Relaxed structures: R-3m RbNdS2(0001) on Fd-3m Ge(110)

6 cells of RbNdS2(0001) on 4 of Ge(110), with [11-20] along [1-10]; the film is strained by +3.8% and −4.7% in the plane and +0.7% along its normal. The learned potential PET-MAD placed the film on the substrate, for up to three pairs of terminations. DFT then relaxed up to 6 Å on each side of the interface, with the rest of the substrate held and the rest of the film rigid, and the same atoms of each slab alone.

The interface (88 Ge, 8 H, 18 Nd, 18 Rb and 36 S atoms), relaxed in r2SCAN+rVV10:
168
Lattice="4.0008 0 0 0 22.632 0 0 0 60.48" pbc="T T F"
H 0.011 1.942 6.8
H 2.002 5.136 6.796
H 0.011 7.6 6.8
H 2.002 10.794 6.796
H 0.011 13.258 6.8
H 2.002 16.452 6.796
H 0.011 18.916 6.8
H 2.002 22.11 6.796
Ge 0.004 2.852 8.042
Ge 2.004 4.229 8.041
Ge 0.004 8.509 8.042
Ge 2.004 9.887 8.041
Ge 0.004 14.168 8.042
Ge 2.004 15.545 8.041
Ge 0.004 19.826 8.042
Ge 2.004 21.203 8.041
Ge 2.004 0.001 10.013
Ge 0.004 1.418 10.013
Ge 2.004 5.659 10.013
Ge 0.004 7.076 10.013
Ge 2.004 11.317 10.013
Ge 0.004 12.734 10.013
Ge 2.004 16.975 10.013
Ge 0.004 18.392 10.013
Ge 0.002 2.829 12.016
Ge 2.003 4.246 12.015
Ge 0.002 8.487 12.016
Ge 2.003 9.904 12.015
Ge 0.002 14.145 12.016
Ge 2.003 15.562 12.015
Ge 0.002 19.803 12.016
Ge 2.003 21.22 12.015
Ge 2 0 14.016
Ge 0 1.415 14.016
Ge 2 5.658 14.016
Ge 0 7.073 14.016
Ge 2 11.316 14.016
Ge 0 12.731 14.016
Ge 2 16.974 14.016
Ge 0 18.389 14.016
Ge 0 2.829 16.016
Ge 2 4.244 16.016
Ge 0 8.487 16.016
Ge 2 9.902 16.016
Ge 0 14.145 16.016
Ge 2 15.56 16.016
Ge 0 19.803 16.016
Ge 2 21.218 16.016
Ge 2 0 18.017
Ge 0 1.415 18.017
Ge 2 5.658 18.017
Ge 0 7.073 18.017
Ge 2 11.316 18.017
Ge 0 12.731 18.017
Ge 2 16.974 18.017
Ge 0 18.389 18.017
Ge 0 2.829 20.017
Ge 2 4.244 20.017
Ge 0 8.487 20.017
Ge 2 9.902 20.017
Ge 0 14.145 20.017
Ge 2 15.56 20.017
Ge 0 19.803 20.017
Ge 2 21.218 20.017
Ge 2 0 22.018
Ge 0 1.415 22.018
Ge 2 5.658 22.018
Ge 0 7.073 22.018
Ge 2 11.316 22.018
Ge 0 12.731 22.018
Ge 2 16.974 22.018
Ge 0 18.389 22.018
Ge 0.002 2.83 24.034
Ge 2.002 4.251 24.01
Ge 4 8.475 24.046
Ge 2 9.897 24.011
Ge 2.002 15.524 24.006
Ge 0.003 19.767 24.046
Ge 2.003 21.195 24.011
Ge 0.001 14.098 24.061
Ge 2.006 0.036 25.996
Ge 2 5.685 26.021
Ge 2.006 16.92 26.041
Ge 0.005 1.466 26.074
Ge 4 7.133 26.11
Ge 1.999 11.265 26.066
Ge 4 12.72 26.115
Ge 0.005 18.358 26.067
Ge 2 3.793 27.512
Ge 2.013 20.819 27.525
Ge 1.983 9.394 27.631
Ge 2.01 15.085 27.639
Ge 0.001 2.587 28.336
Ge 0.013 19.596 28.25
Ge 3.982 8.175 28.449
Ge 0.01 13.862 28.397
Rb 2.04 11.805 31.07
Rb 2.043 4.246 31.167
Rb 2.034 19.227 31.221
S 0.045 2.91 33.246
S 0.043 10.451 33.188
S 2.056 6.587 33.288
S 2.042 14.138 33.264
S 0.039 17.964 33.297
S 2.043 21.662 33.3
Nd 2.045 1.519 34.693
Nd 2.045 9.075 34.664
Nd 2.041 16.586 34.733
Nd 0.05 5.336 34.824
Nd 0.042 12.863 34.786
Nd 0.042 20.413 34.837
S 0.044 0.28 36.303
S 2.049 3.989 36.332
S 0.045 7.837 36.283
S 2.043 11.527 36.304
S 0.041 15.332 36.316
S 2.042 19.073 36.35
Rb 0.044 2.682 38.592
Rb 2.044 6.454 38.592
Rb 0.044 10.226 38.592
Rb 2.044 13.998 38.592
Rb 0.044 17.77 38.592
Rb 2.044 21.542 38.592
S 2.043 1.465 40.9
S 0.043 5.237 40.9
S 2.043 9.009 40.9
S 0.043 12.781 40.9
S 2.043 16.553 40.9
S 0.043 20.325 40.9
Nd 0.044 0.167 42.438
Nd 2.044 3.939 42.438
Nd 0.044 7.711 42.438
Nd 2.044 11.483 42.438
Nd 0.044 15.255 42.438
Nd 2.044 19.027 42.438
S 0.044 2.642 43.98
S 2.045 6.414 43.98
S 0.044 10.186 43.98
S 2.045 13.958 43.98
S 0.044 17.73 43.98
S 2.045 21.502 43.98
Rb 2.044 1.425 46.283
Rb 0.044 5.197 46.283
Rb 2.044 8.969 46.283
Rb 0.044 12.741 46.283
Rb 2.044 16.513 46.283
Rb 0.044 20.285 46.283
S 0.042 0.061 48.541
S 2.042 3.901 48.53
S 0.042 7.605 48.541
S 2.042 11.445 48.53
S 0.042 15.149 48.541
S 2.042 18.989 48.53
Nd 0.043 2.534 50.059
Nd 0.043 10.078 50.059
Nd 0.043 17.622 50.059
Nd 2.042 6.349 50.189
Nd 2.042 13.893 50.189
Nd 2.042 21.437 50.189
S 2.045 1.277 51.665
S 0.043 4.973 51.733
S 2.045 8.821 51.665
S 0.043 12.517 51.733
S 2.045 16.365 51.665
S 0.043 20.061 51.733
Rb 2.045 3.629 53.709
Rb 2.045 11.173 53.709
Rb 2.045 18.717 53.709

The strained slab of R-3m RbNdS2(0001) alone (18 Nd, 18 Rb and 36 S atoms), relaxed in r2SCAN+rVV10:
72
Lattice="4.0008 0 0 0 22.632 0 0 0 35.84" pbc="T T F"
Rb 2.051 4.219 6.744
Rb 2.051 11.764 6.744
Rb 2.051 19.308 6.744
S 0.051 2.878 8.686
S 2.051 6.578 8.739
S 0.05 10.422 8.686
S 2.051 14.122 8.739
S 0.051 17.966 8.686
S 2.051 21.666 8.739
Nd 2.051 1.501 10.182
Nd 2.05 9.045 10.181
Nd 2.051 16.589 10.182
Nd 0.05 5.331 10.305
Nd 0.05 12.875 10.306
Nd 0.05 20.419 10.305
S 0.051 0.264 11.771
S 2.051 3.97 11.788
S 0.05 7.808 11.771
S 2.051 11.513 11.788
S 0.05 15.352 11.771
S 2.051 19.057 11.788
Rb 0.051 2.665 14.077
Rb 2.052 6.437 14.077
Rb 0.051 10.209 14.077
Rb 2.052 13.981 14.077
Rb 0.051 17.753 14.077
Rb 2.052 21.525 14.077
S 2.05 1.448 16.385
S 0.05 5.22 16.385
S 2.05 8.992 16.385
S 0.05 12.764 16.385
S 2.05 16.536 16.385
S 0.05 20.308 16.385
Nd 0.051 0.15 17.923
Nd 2.052 3.922 17.923
Nd 0.051 7.694 17.923
Nd 2.052 11.466 17.923
Nd 0.051 15.238 17.923
Nd 2.052 19.01 17.923
S 0.052 2.625 19.464
S 2.052 6.397 19.464
S 0.052 10.169 19.464
S 2.052 13.941 19.464
S 0.052 17.713 19.464
S 2.052 21.485 19.464
Rb 2.052 1.408 21.768
Rb 0.051 5.18 21.768
Rb 2.052 8.952 21.768
Rb 0.051 12.724 21.768
Rb 2.052 16.496 21.768
Rb 0.051 20.268 21.768
S 0.049 0.044 24.026
S 2.05 3.884 24.015
S 0.049 7.588 24.026
S 2.05 11.428 24.015
S 0.049 15.132 24.026
S 2.05 18.972 24.015
Nd 0.051 2.517 25.543
Nd 0.051 10.061 25.543
Nd 0.051 17.605 25.543
Nd 2.05 6.332 25.674
Nd 2.05 13.876 25.674
Nd 2.05 21.42 25.674
S 2.053 1.26 27.15
S 2.053 8.804 27.15
S 2.053 16.348 27.15
S 0.051 4.956 27.218
S 0.051 12.5 27.218
S 0.051 20.044 27.218
Rb 2.053 3.612 29.193
Rb 2.053 11.156 29.193
Rb 2.053 18.7 29.193
